Relaxed structures from a DFT study of these cases:
- MoO2Br2 adsorbed on a full inhibitor layer of acetylacetone (enol) (bound by Hacac → C5H7O2* + ½ H2; 3.3 per nm²) on bare Mo(110)
- the reaction MoO2Br2 → MoOBr2* + O* at a full inhibitor layer of acetylacetone (enol) (bound by Hacac → C5H7O2* + ½ H2; 3.3 per nm²) on bare Mo(110)
- the reaction [C5H7O2]* + MoO2Br2 → Br* + [C5H7O2]MoO2Br* at a full inhibitor layer of acetylacetone (enol) (bound by Hacac → C5H7O2* + ½ H2; 3.3 per nm²) on bare Mo(110)
- the reaction MoO2Br2 → MoO2Br* + Br* at a full inhibitor layer of acetylacetone (enol) (bound by Hacac → C5H7O2* + ½ H2; 3.3 per nm²) on bare Mo(110)
- MoO2Br2 adsorbed on a full inhibitor layer of acetylacetone (enol) (bound by Hacac → C5H7O2* + ½ H2; 3.3 per nm²), less one molecule per cell, on bare Mo(110)

They can include metastable forms and reference structures, such as a clean host or a free molecule. Learned potentials proposed many of the starting structures, and made any amorphous part.

A slab (Br2C25H35Mo89O12), relaxed in r2SCAN+rVV10 with the first 44 atoms held:
163
Lattice="12.9631 0 0 -6.1003 11.8623 0 0 0 27.5" pbc="T T F"
Mo 6.482 0 6
Mo 9.15 0.539 6
Mo 11.819 1.078 6
Mo 1.525 1.618 6
Mo 4.194 2.157 6
Mo 6.863 2.696 6
Mo 9.532 3.235 6
Mo -0.762 3.774 6
Mo 1.906 4.314 6
Mo 4.575 4.853 6
Mo 7.244 5.392 6
Mo -3.05 5.931 6
Mo -0.381 6.47 6
Mo 2.288 7.01 6
Mo 4.957 7.549 6
Mo 7.625 8.088 6
Mo -2.669 8.627 6
Mo 0 9.166 6
Mo 2.669 9.706 6
Mo 5.338 10.245 6
Mo -4.957 10.784 6
Mo -2.288 11.323 6
Mo 0 0 8.223
Mo 2.669 0.539 8.223
Mo 5.338 1.078 8.223
Mo 8.007 1.618 8.223
Mo 10.676 2.157 8.223
Mo 0.381 2.696 8.223
Mo 3.05 3.235 8.223
Mo 5.719 3.774 8.223
Mo 8.388 4.314 8.223
Mo -1.906 4.853 8.223
Mo 0.763 5.392 8.223
Mo 3.431 5.931 8.223
Mo 6.1 6.47 8.223
Mo 8.769 7.01 8.223
Mo -1.525 7.549 8.223
Mo 1.144 8.088 8.223
Mo 3.813 8.627 8.223
Mo 6.482 9.166 8.223
Mo -3.813 9.706 8.223
Mo -1.144 10.245 8.223
Mo 1.525 10.784 8.223
Mo 4.194 11.323 8.223
Mo 9.149 0.518 10.41
Mo 11.808 1.065 10.423
Mo 6.867 2.677 10.416
Mo 9.523 3.273 10.444
Mo -0.75 3.77 10.437
Mo 1.896 4.33 10.378
Mo 7.26 5.392 10.438
Mo 7.648 8.073 10.392
Mo -2.691 8.654 10.406
Mo -2.29 11.319 10.449
Mo 1.543 1.601 10.466
Mo 4.206 2.142 10.504
Mo 4.586 4.852 10.505
Mo -3.032 5.95 10.477
Mo -0.377 6.491 10.487
Mo 2.285 7.026 10.513
Mo 4.964 7.545 10.457
Mo -0.01 9.174 10.493
Mo 2.668 9.695 10.523
Mo 5.355 10.232 10.459
Mo -4.957 10.797 10.508
Mo 0.387 11.851 10.467
Mo 12.881 0.1 12.613
Mo 5.253 1.104 12.615
Mo 8.046 1.627 12.623
Mo 10.687 2.134 12.555
Mo 0.397 2.79 12.57
Mo 2.903 3.243 12.644
Mo 8.381 4.295 12.621
Mo 3.516 5.834 12.608
Mo 8.819 6.94 12.607
Mo -1.592 7.687 12.627
Mo 6.482 9.057 12.59
Mo -3.824 9.774 12.646
Mo -1.155 10.282 12.645
Mo 1.494 10.847 12.615
Mo 5.911 3.767 12.714
Mo 0.768 5.441 12.657
Mo 6.168 6.519 12.653
Mo 3.818 8.672 12.674
Mo 4.177 11.306 12.674
Mo 2.589 0.555 12.784
Mo -1.684 4.844 12.763
Mo 1.126 8.063 12.764
O 8.761 0.065 14.14
O -1.388 3.181 14.148
O 9.673 5.469 14.066
O 5.202 2.464 14.224
O 4.843 6.425 14.228
O 0.384 9.927 14.239
O 5.653 11.211 14.212
O 1.228 0.346 14.336
O 0.811 6.53 14.352
O 2.64 8.423 14.43
C 7.603 9.796 14.414
C 9.288 2.414 14.54
C 3.779 4.337 14.481
C 5.122 5.045 14.491
C 3.901 2.875 14.603
C -0.469 5.926 14.611
C -2.915 6.746 14.585
C 6.099 9.943 14.57
C 8.355 1.297 14.713
C 10.73 2.184 14.685
C -1.482 7.011 14.684
C -4.452 10.941 14.71
H 8.886 3.343 14.967
H 7.91 8.947 15.014
H 3.043 4.767 15.172
H -1.246 7.765 15.44
H 8.133 7.089 15.559
C 0.371 9.83 15.555
H -1.192 11.248 15.643
H 6.549 0.64 15.653
H 6.846 5.461 15.725
C 2.381 8.389 15.705
H 3.732 1.179 15.846
H -0.628 1.265 15.761
H 0.365 4.268 15.753
C 5.908 4.905 15.776
C 9.203 7.102 15.776
C 7.462 1.177 15.894
C 11.283 1.519 15.897
C 3.46 2.23 15.879
C -0.349 5.087 15.869
C 5.545 9.505 15.892
H 4.461 9.622 15.906
H 2.382 2.305 16.024
H 6.142 3.861 15.97
H 10.728 0.61 16.125
H -1.316 4.665 16.15
H 4.083 7.172 16.137
H 5.799 8.466 16.099
H -3.484 8.08 16.163
H -1.645 9.649 16.184
C -0.836 10.384 16.211
C -4.008 10.94 16.154
H 7.189 2.165 16.26
C 1.33 9.126 16.254
H -3.164 11.584 16.361
H -3.776 9.938 16.506
H 5.322 5.283 16.624
H 9.393 6.359 16.558
C 3.134 7.447 16.582
H 7.983 0.655 16.708
H 11.181 2.209 16.745
H 3.976 2.683 16.734
H -0.012 5.742 16.683
H 2.536 6.533 16.686
H 5.956 10.131 16.694
H -4.852 11.311 16.749
H -0.653 10.661 17.25
O 9.038 4.051 17.295
H 1.189 9.051 17.325
H 3.281 7.862 17.58
O 6.691 3.161 18.555
Mo 8.054 4.159 18.681
Br 7.373 6.475 18.999
Br 9.345 3.576 20.642

A slab (Br2C25H35Mo89O12), relaxed in r2SCAN+rVV10 with the first 44 atoms held:
163
Lattice="12.9631 0 0 -6.1003 11.8623 0 0 0 27.5" pbc="T T F"
Mo 6.482 0 6
Mo 9.15 0.539 6
Mo 11.819 1.078 6
Mo 1.525 1.618 6
Mo 4.194 2.157 6
Mo 6.863 2.696 6
Mo 9.532 3.235 6
Mo -0.762 3.774 6
Mo 1.906 4.314 6
Mo 4.575 4.853 6
Mo 7.244 5.392 6
Mo -3.05 5.931 6
Mo -0.381 6.47 6
Mo 2.288 7.01 6
Mo 4.957 7.549 6
Mo 7.625 8.088 6
Mo -2.669 8.627 6
Mo 0 9.166 6
Mo 2.669 9.706 6
Mo 5.338 10.245 6
Mo -4.957 10.784 6
Mo -2.288 11.323 6
Mo 0 0 8.223
Mo 2.669 0.539 8.223
Mo 5.338 1.078 8.223
Mo 8.007 1.618 8.223
Mo 10.676 2.157 8.223
Mo 0.381 2.696 8.223
Mo 3.05 3.235 8.223
Mo 5.719 3.774 8.223
Mo 8.388 4.314 8.223
Mo -1.906 4.853 8.223
Mo 0.763 5.392 8.223
Mo 3.431 5.931 8.223
Mo 6.1 6.47 8.223
Mo 8.769 7.01 8.223
Mo -1.525 7.549 8.223
Mo 1.144 8.088 8.223
Mo 3.813 8.627 8.223
Mo 6.482 9.166 8.223
Mo -3.813 9.706 8.223
Mo -1.144 10.245 8.223
Mo 1.525 10.784 8.223
Mo 4.194 11.323 8.223
Mo 9.146 0.517 10.414
Mo 11.807 1.067 10.423
Mo 6.868 2.676 10.414
Mo 9.522 3.275 10.444
Mo -0.751 3.769 10.434
Mo 1.896 4.33 10.377
Mo 7.257 5.39 10.444
Mo 7.652 8.076 10.389
Mo -2.688 8.658 10.409
Mo 1.542 1.6 10.465
Mo 4.207 2.143 10.5
Mo 4.585 4.854 10.507
Mo -3.031 5.95 10.475
Mo -0.38 6.49 10.483
Mo 2.283 7.029 10.515
Mo 4.962 7.544 10.456
Mo -0.007 9.177 10.493
Mo 2.672 9.698 10.519
Mo 5.356 10.233 10.458
Mo -4.956 10.797 10.508
Mo -2.293 11.318 10.451
Mo 0.389 11.849 10.471
Mo 12.877 0.097 12.613
Mo 5.251 1.105 12.601
Mo 8.049 1.629 12.627
Mo 10.685 2.138 12.559
Mo 0.396 2.788 12.569
Mo 2.905 3.243 12.639
Mo 8.38 4.298 12.619
Mo 3.524 5.827 12.622
Mo 6.165 6.537 12.646
Mo 8.824 6.945 12.601
Mo -1.584 7.698 12.63
Mo 6.477 9.054 12.59
Mo 1.488 10.841 12.635
Mo 5.909 3.762 12.726
Mo 0.771 5.429 12.651
Mo 1.144 8.051 12.733
Mo 3.816 8.667 12.672
Mo -3.828 9.773 12.654
Mo -1.155 10.29 12.657
Mo 4.173 11.318 12.671
Mo 2.582 0.561 12.781
Mo -1.683 4.844 12.759
O 8.764 0.068 14.141
O 9.68 5.474 14.06
O 5.212 2.436 14.227
O -1.393 3.184 14.151
O 4.865 6.38 14.237
O 5.642 11.216 14.213
O 1.221 0.336 14.336
O 0.821 6.533 14.332
O 0.299 10.135 14.323
O 2.562 8.506 14.41
C 7.586 9.791 14.413
C 3.782 4.299 14.502
C 5.129 4.996 14.509
C 9.285 2.413 14.556
C 3.903 2.837 14.589
C -0.461 5.931 14.602
C -2.906 6.755 14.57
C 6.075 9.941 14.56
C 8.355 1.294 14.721
C 10.728 2.186 14.691
C -1.473 7.018 14.688
C -4.487 10.935 14.743
H 8.882 3.342 14.985
H 7.883 8.941 15.015
H 3.043 4.722 15.194
H 8.125 7.11 15.504
H -1.245 7.758 15.46
H 6.515 0.68 15.628
C 0.248 9.838 15.594
H -1.847 9.952 15.633
H 3.667 1.077 15.716
H 0.384 4.264 15.718
H 6.858 5.401 15.747
C 9.192 7.123 15.74
C 2.298 8.43 15.686
H -0.622 1.267 15.755
C 3.434 2.134 15.822
C 5.908 4.868 15.801
C 7.454 1.16 15.897
C 11.29 1.52 15.899
C -0.325 5.084 15.852
C 5.516 9.501 15.88
H 4.434 9.632 15.893
H 2.359 2.239 15.971
H 6.121 3.824 16.021
H 3.998 7.185 16.042
H 10.737 0.611 16.131
H -1.289 4.666 16.144
H -3.49 8.094 16.141
H 5.757 8.457 16.08
C -4.108 10.943 16.208
H 7.235 2.146 16.303
C 1.222 9.106 16.253
C -1.008 10.24 16.274
H -1.055 11.329 16.373
H 9.365 6.374 16.519
C 3.086 7.492 16.539
H -3.273 11.585 16.455
H 5.325 5.283 16.633
H -3.902 9.944 16.582
H 7.948 0.573 16.681
H 11.191 2.209 16.747
H 3.962 2.516 16.705
H 0.022 5.731 16.666
H 2.472 6.597 16.701
H 5.932 10.117 16.687
H -4.979 11.326 16.754
H 1.057 8.937 17.31
H -1.118 9.789 17.259
O 9.239 4.037 17.437
H 3.303 7.924 17.517
Mo 9.173 4.853 18.931
Br 7.24 6.331 18.992
Br -1.879 6.346 19.149
O 9.13 3.775 20.226

A slab (Br2C25H35Mo89O12, net moment 0.6 μB), relaxed in r2SCAN+rVV10 with the first 44 atoms held:
163
Lattice="12.9631 0 0 -6.1003 11.8623 0 0 0 27.5" pbc="T T F"
Mo 6.482 0 6
Mo 9.15 0.539 6
Mo 11.819 1.078 6
Mo 1.525 1.618 6
Mo 4.194 2.157 6
Mo 6.863 2.696 6
Mo 9.532 3.235 6
Mo -0.762 3.774 6
Mo 1.906 4.314 6
Mo 4.575 4.853 6
Mo 7.244 5.392 6
Mo -3.05 5.931 6
Mo -0.381 6.47 6
Mo 2.288 7.01 6
Mo 4.957 7.549 6
Mo 7.625 8.088 6
Mo -2.669 8.627 6
Mo 0 9.166 6
Mo 2.669 9.706 6
Mo 5.338 10.245 6
Mo -4.957 10.784 6
Mo -2.288 11.323 6
Mo 0 0 8.223
Mo 2.669 0.539 8.223
Mo 5.338 1.078 8.223
Mo 8.007 1.618 8.223
Mo 10.676 2.157 8.223
Mo 0.381 2.696 8.223
Mo 3.05 3.235 8.223
Mo 5.719 3.774 8.223
Mo 8.388 4.314 8.223
Mo -1.906 4.853 8.223
Mo 0.763 5.392 8.223
Mo 3.431 5.931 8.223
Mo 6.1 6.47 8.223
Mo 8.769 7.01 8.223
Mo -1.525 7.549 8.223
Mo 1.144 8.088 8.223
Mo 3.813 8.627 8.223
Mo 6.482 9.166 8.223
Mo -3.813 9.706 8.223
Mo -1.144 10.245 8.223
Mo 1.525 10.784 8.223
Mo 4.194 11.323 8.223
Mo 9.149 0.518 10.41
Mo 11.808 1.065 10.423
Mo 6.867 2.677 10.416
Mo 9.523 3.273 10.444
Mo -0.749 3.77 10.436
Mo 1.896 4.33 10.379
Mo 7.26 5.391 10.438
Mo 7.648 8.074 10.393
Mo -2.691 8.654 10.406
Mo -2.291 11.32 10.449
Mo 1.544 1.601 10.465
Mo 4.206 2.141 10.504
Mo 4.586 4.852 10.505
Mo -3.032 5.95 10.477
Mo -0.377 6.491 10.487
Mo 2.285 7.026 10.513
Mo 4.964 7.545 10.457
Mo -0.01 9.174 10.493
Mo 2.669 9.695 10.522
Mo 5.356 10.232 10.459
Mo -4.956 10.797 10.508
Mo 0.387 11.851 10.467
Mo 12.881 0.099 12.612
Mo 5.253 1.103 12.615
Mo 8.046 1.625 12.623
Mo 10.687 2.134 12.555
Mo 0.397 2.789 12.57
Mo 2.903 3.244 12.644
Mo 8.383 4.293 12.622
Mo 3.517 5.833 12.609
Mo 8.82 6.939 12.607
Mo -1.592 7.687 12.627
Mo 6.483 9.057 12.591
Mo -3.825 9.773 12.647
Mo -1.156 10.282 12.644
Mo 1.495 10.846 12.614
Mo 5.912 3.766 12.714
Mo 0.77 5.441 12.657
Mo 6.169 6.519 12.652
Mo 3.818 8.671 12.674
Mo 4.176 11.308 12.676
Mo 2.588 0.555 12.784
Mo -1.683 4.844 12.763
Mo 1.126 8.063 12.765
O 8.758 0.065 14.14
O -1.388 3.181 14.146
O 9.674 5.47 14.064
O 5.2 2.464 14.221
O 4.846 6.423 14.226
O 0.383 9.927 14.238
O 5.653 11.212 14.212
O 1.227 0.345 14.335
O 0.811 6.531 14.351
O 2.64 8.424 14.429
C 7.603 9.795 14.414
C 9.288 2.415 14.539
C 3.779 4.337 14.482
C 5.122 5.044 14.491
C 3.9 2.875 14.603
C -0.469 5.926 14.611
C -2.915 6.745 14.587
C 6.099 9.944 14.571
C 8.355 1.298 14.714
C 10.729 2.185 14.685
C -1.482 7.011 14.683
C -4.454 10.941 14.712
H 8.887 3.343 14.97
H 7.91 8.946 15.015
H 3.043 4.767 15.172
H -1.246 7.766 15.439
H 8.132 7.088 15.56
C 0.37 9.83 15.555
H -1.19 11.25 15.646
H 6.549 0.641 15.655
H 6.847 5.457 15.724
C 2.381 8.389 15.705
H 3.73 1.178 15.844
H -0.629 1.267 15.763
H 0.364 4.269 15.753
C 5.909 4.903 15.775
C 9.202 7.101 15.777
C 7.462 1.179 15.895
C 11.282 1.52 15.898
C 3.458 2.229 15.878
C -0.351 5.087 15.869
C 5.546 9.508 15.894
H 4.462 9.625 15.908
H 2.381 2.305 16.023
H 6.141 3.859 15.971
H 10.727 0.612 16.126
H -1.318 4.667 16.149
H 4.083 7.172 16.136
H 5.8 8.469 16.102
H -3.485 8.079 16.164
H -1.647 9.649 16.178
C -0.837 10.383 16.211
C -4.008 10.939 16.155
H 7.189 2.166 16.262
C 1.329 9.126 16.253
H -3.164 11.583 16.362
H -3.779 9.938 16.507
H 5.324 5.283 16.623
H 9.391 6.358 16.559
C 3.135 7.448 16.582
H 7.983 0.658 16.709
H 11.177 2.21 16.745
H 3.976 2.681 16.733
H -0.014 5.742 16.683
H 2.536 6.535 16.688
H 5.957 10.134 16.695
H -4.852 11.312 16.75
O 9.056 4.065 17.254
H 1.189 9.052 17.324
H -0.656 10.654 17.251
H 3.284 7.863 17.579
O 6.687 3.168 18.528
Mo 8.059 4.163 18.638
Br 7.387 6.489 18.978
Br 9.35 3.61 20.618

A slab (Br2C25H35Mo89O12), relaxed in r2SCAN+rVV10 with the first 44 atoms held:
163
Lattice="12.9631 0 0 -6.1003 11.8623 0 0 0 27.5" pbc="T T F"
Mo 6.482 0 6
Mo 9.15 0.539 6
Mo 11.819 1.078 6
Mo 1.525 1.618 6
Mo 4.194 2.157 6
Mo 6.863 2.696 6
Mo 9.532 3.235 6
Mo -0.762 3.774 6
Mo 1.906 4.314 6
Mo 4.575 4.853 6
Mo 7.244 5.392 6
Mo -3.05 5.931 6
Mo -0.381 6.47 6
Mo 2.288 7.01 6
Mo 4.957 7.549 6
Mo 7.625 8.088 6
Mo -2.669 8.627 6
Mo 0 9.166 6
Mo 2.669 9.706 6
Mo 5.338 10.245 6
Mo -4.957 10.784 6
Mo -2.288 11.323 6
Mo 0 0 8.223
Mo 2.669 0.539 8.223
Mo 5.338 1.078 8.223
Mo 8.007 1.618 8.223
Mo 10.676 2.157 8.223
Mo 0.381 2.696 8.223
Mo 3.05 3.235 8.223
Mo 5.719 3.774 8.223
Mo 8.388 4.314 8.223
Mo -1.906 4.853 8.223
Mo 0.763 5.392 8.223
Mo 3.431 5.931 8.223
Mo 6.1 6.47 8.223
Mo 8.769 7.01 8.223
Mo -1.525 7.549 8.223
Mo 1.144 8.088 8.223
Mo 3.813 8.627 8.223
Mo 6.482 9.166 8.223
Mo -3.813 9.706 8.223
Mo -1.144 10.245 8.223
Mo 1.525 10.784 8.223
Mo 4.194 11.323 8.223
Mo 9.157 0.526 10.441
Mo 6.837 2.672 10.416
Mo 9.525 3.264 10.441
Mo 1.906 4.303 10.411
Mo 7.273 5.421 10.436
Mo -2.665 8.609 10.382
Mo 0.005 9.182 10.438
Mo -2.284 11.321 10.443
Mo 11.814 1.077 10.484
Mo 1.493 1.605 10.487
Mo 4.199 2.144 10.503
Mo -0.764 3.767 10.465
Mo 4.589 4.879 10.465
Mo -3.025 5.934 10.457
Mo -0.374 6.448 10.458
Mo 2.273 7.03 10.467
Mo 4.962 7.57 10.467
Mo 7.642 8.065 10.462
Mo 2.693 9.725 10.502
Mo 5.365 10.244 10.464
Mo -4.962 10.777 10.481
Mo 0.397 11.861 10.48
Mo -1.171 10.217 12.544
Mo 7.984 1.628 12.606
Mo 10.677 2.179 12.587
Mo 2.923 3.345 12.597
Mo 8.293 4.276 12.554
Mo 0.771 5.441 12.627
Mo 3.411 5.897 12.587
Mo -1.536 7.66 12.563
Mo 1.161 8.117 12.592
Mo 3.802 8.697 12.627
Mo 6.45 9.086 12.64
Mo -3.822 9.624 12.587
Mo 1.45 10.826 12.644
Mo 2.726 0.466 12.664
Mo 5.829 3.828 12.659
Mo 6.156 6.432 12.692
Mo 4.201 11.307 12.738
Mo 12.825 0.073 12.765
Mo 5.207 1.169 12.784
Mo 0.494 2.758 12.75
Mo 8.872 6.968 12.786
Mo -1.85 4.838 12.85
O 0.001 6.909 13.955
O -4.671 11.037 13.969
O 8.722 0.03 14.128
O 9.43 5.208 14.054
O 4.685 6.663 14.139
O 0.522 1.452 14.192
O 3.863 0.536 14.347
O 5.299 2.634 14.257
O -1.606 3.314 14.269
O 2.374 8.438 14.365
O 0.15 10.3 14.389
C 9.117 2.401 14.523
C 3.883 4.491 14.452
C 5.131 5.346 14.489
C -2.379 7.122 14.534
C -4.897 9.759 14.529
O 5.519 11.428 14.458
C -1.186 6.176 14.555
C 8.247 1.243 14.692
C 10.562 2.301 14.763
C 9.326 6.413 14.827
C 4.096 3.087 14.9
H 8.626 3.297 14.92
C 6.705 9.416 14.936
Mo 2.385 1.713 14.957
C 5.602 10.248 15.05
H 3.102 4.954 15.06
H -2.214 7.986 15.171
H -2.891 9.712 15.246
H 6.665 8.513 15.536
C 2.059 8.328 15.622
C -3.892 9.503 15.611
C 0.131 9.94 15.637
H 6.414 0.652 15.666
C 5.86 5.374 15.802
H 6.546 6.216 15.806
H 3.598 10.338 15.837
C 7.383 1.087 15.896
H 12.081 1.449 16.04
H 6.431 4.458 15.954
C -0.843 5.918 16.005
H -3.957 8.492 15.982
H -1.58 11.193 16.004
C 11.032 1.729 16.057
Br 1.244 3.703 16.106
H 0.228 5.832 16.13
H 3.799 7.178 16.076
C 4.599 10.025 16.128
C 1.034 9.052 16.213
H 10.423 0.872 16.333
H 7.223 2.069 16.342
H 8.429 5.168 16.311
C 8.901 6.146 16.252
C 4.207 2.73 16.38
H -1.299 4.997 16.37
H 2.275 6.36 16.364
C 2.791 7.326 16.449
H -4.099 10.197 16.429
H 4.602 8.994 16.464
C -0.924 10.511 16.538
H 7.891 0.461 16.641
H 5.237 2.467 16.608
H 5.16 5.489 16.639
H -1.179 6.757 16.626
H 8.195 6.875 16.649
H 3.64 1.806 16.672
H 10.898 2.502 16.827
H 9.765 6.136 16.917
H 3.823 3.503 17.037
H -1.516 9.719 17.002
H 4.921 10.65 16.969
Br 1.494 0.51 17.145
H 0.878 8.86 17.268
H -0.437 11.049 17.356
H 2.8 7.602 17.503

A slab (Br2C25H35Mo89O12, net moment 0.9 μB), relaxed in r2SCAN+rVV10 with the first 44 atoms held:
163
Lattice="12.9631 0 0 -6.1003 11.8623 0 0 0 27.5" pbc="T T F"
Mo 6.482 0 6
Mo 9.15 0.539 6
Mo 11.819 1.078 6
Mo 1.525 1.618 6
Mo 4.194 2.157 6
Mo 6.863 2.696 6
Mo 9.532 3.235 6
Mo -0.762 3.774 6
Mo 1.906 4.314 6
Mo 4.575 4.853 6
Mo 7.244 5.392 6
Mo -3.05 5.931 6
Mo -0.381 6.47 6
Mo 2.288 7.01 6
Mo 4.957 7.549 6
Mo 7.625 8.088 6
Mo -2.669 8.627 6
Mo 0 9.166 6
Mo 2.669 9.706 6
Mo 5.338 10.245 6
Mo -4.957 10.784 6
Mo -2.288 11.323 6
Mo 0 0 8.223
Mo 2.669 0.539 8.223
Mo 5.338 1.078 8.223
Mo 8.007 1.618 8.223
Mo 10.676 2.157 8.223
Mo 0.381 2.696 8.223
Mo 3.05 3.235 8.223
Mo 5.719 3.774 8.223
Mo 8.388 4.314 8.223
Mo -1.906 4.853 8.223
Mo 0.763 5.392 8.223
Mo 3.431 5.931 8.223
Mo 6.1 6.47 8.223
Mo 8.769 7.01 8.223
Mo -1.525 7.549 8.223
Mo 1.144 8.088 8.223
Mo 3.813 8.627 8.223
Mo 6.482 9.166 8.223
Mo -3.813 9.706 8.223
Mo -1.144 10.245 8.223
Mo 1.525 10.784 8.223
Mo 4.194 11.323 8.223
Mo 9.156 0.525 10.44
Mo 6.838 2.671 10.415
Mo 9.524 3.263 10.438
Mo 1.906 4.302 10.41
Mo 7.273 5.421 10.437
Mo -2.667 8.612 10.384
Mo 0.002 9.184 10.44
Mo 6.496 0 10.482
Mo 11.814 1.076 10.479
Mo 1.492 1.607 10.487
Mo 4.201 2.145 10.503
Mo -0.762 3.766 10.46
Mo 4.588 4.879 10.466
Mo -3.024 5.935 10.454
Mo -0.374 6.451 10.452
Mo 2.274 7.032 10.465
Mo 4.961 7.569 10.469
Mo 7.643 8.064 10.463
Mo 2.693 9.724 10.5
Mo 5.365 10.242 10.465
Mo -4.964 10.776 10.486
Mo -2.288 11.327 10.456
Mo -1.167 10.218 12.548
Mo 7.994 1.624 12.61
Mo 10.681 2.177 12.585
Mo 2.925 3.351 12.609
Mo 8.294 4.271 12.55
Mo 0.775 5.441 12.615
Mo 3.414 5.897 12.589
Mo -1.536 7.66 12.562
Mo 1.164 8.116 12.589
Mo 3.798 8.695 12.629
Mo 6.459 9.08 12.644
Mo -3.815 9.617 12.585
Mo 1.45 10.825 12.644
Mo 2.717 0.477 12.677
Mo 5.832 3.824 12.656
Mo 6.156 6.433 12.696
Mo 4.204 11.301 12.732
Mo 12.824 0.084 12.761
Mo 5.209 1.171 12.787
Mo 0.494 2.764 12.754
Mo -1.843 4.832 12.831
Mo 8.872 6.953 12.788
O 0.014 6.907 13.947
O 9.443 5.198 14.043
O -4.687 11.04 13.957
O 8.73 0.029 14.12
O 4.678 6.667 14.142
O 0.56 1.46 14.19
O 3.884 0.501 14.32
O 5.318 2.633 14.252
O -1.581 3.308 14.257
O 2.367 8.438 14.369
O 0.153 10.299 14.386
O 5.511 11.438 14.45
C 9.143 2.394 14.527
C 3.882 4.486 14.472
C 5.125 5.352 14.495
C -1.171 6.151 14.526
C -2.356 7.1 14.54
C -4.931 9.765 14.505
C 8.268 1.24 14.697
C 10.59 2.295 14.76
C 9.347 6.395 14.829
C 4.12 3.081 14.912
H 8.654 3.292 14.923
C 6.686 9.426 14.94
Mo 2.415 1.747 15.012
C 5.578 10.254 15.037
H 3.102 4.928 15.1
H -2.889 9.627 15.103
H -2.175 7.945 15.198
H 6.65 8.526 15.543
C -3.88 9.462 15.523
C 2.046 8.321 15.624
C 0.117 9.931 15.632
H 6.44 0.644 15.675
C 5.871 5.389 15.799
H 6.57 6.219 15.783
H 3.577 10.361 15.829
C 7.41 1.078 15.904
H -3.975 8.459 15.906
H 12.114 1.434 16.03
H 6.429 4.466 15.956
H 0.257 5.65 16.028
C -0.805 5.836 15.951
H -1.613 11.163 15.971
C 11.069 1.725 16.053
H 3.777 7.159 16.078
C 4.575 10.034 16.116
C 1.016 9.041 16.212
H 10.451 0.878 16.341
H -1.319 4.943 16.309
H 8.436 5.151 16.307
C 8.929 6.119 16.253
H -4.006 10.179 16.339
H 7.254 2.057 16.357
C 4.262 2.718 16.386
Br 1.288 3.597 16.373
H 2.245 6.355 16.378
H 4.565 8.999 16.439
C 2.771 7.316 16.453
C -0.956 10.491 16.515
H 7.92 0.447 16.643
H 5.288 2.417 16.58
H 5.183 5.525 16.643
H -1.051 6.683 16.603
H 3.673 1.811 16.697
H 8.244 6.859 16.666
H 10.952 2.505 16.819
H 9.801 6.084 16.908
H -1.544 9.694 16.975
H 4.905 10.645 16.964
H 3.923 3.498 17.059
Br 1.614 0.383 17.168
H 0.849 8.842 17.264
H -0.488 11.038 17.34
H 2.786 7.598 17.505
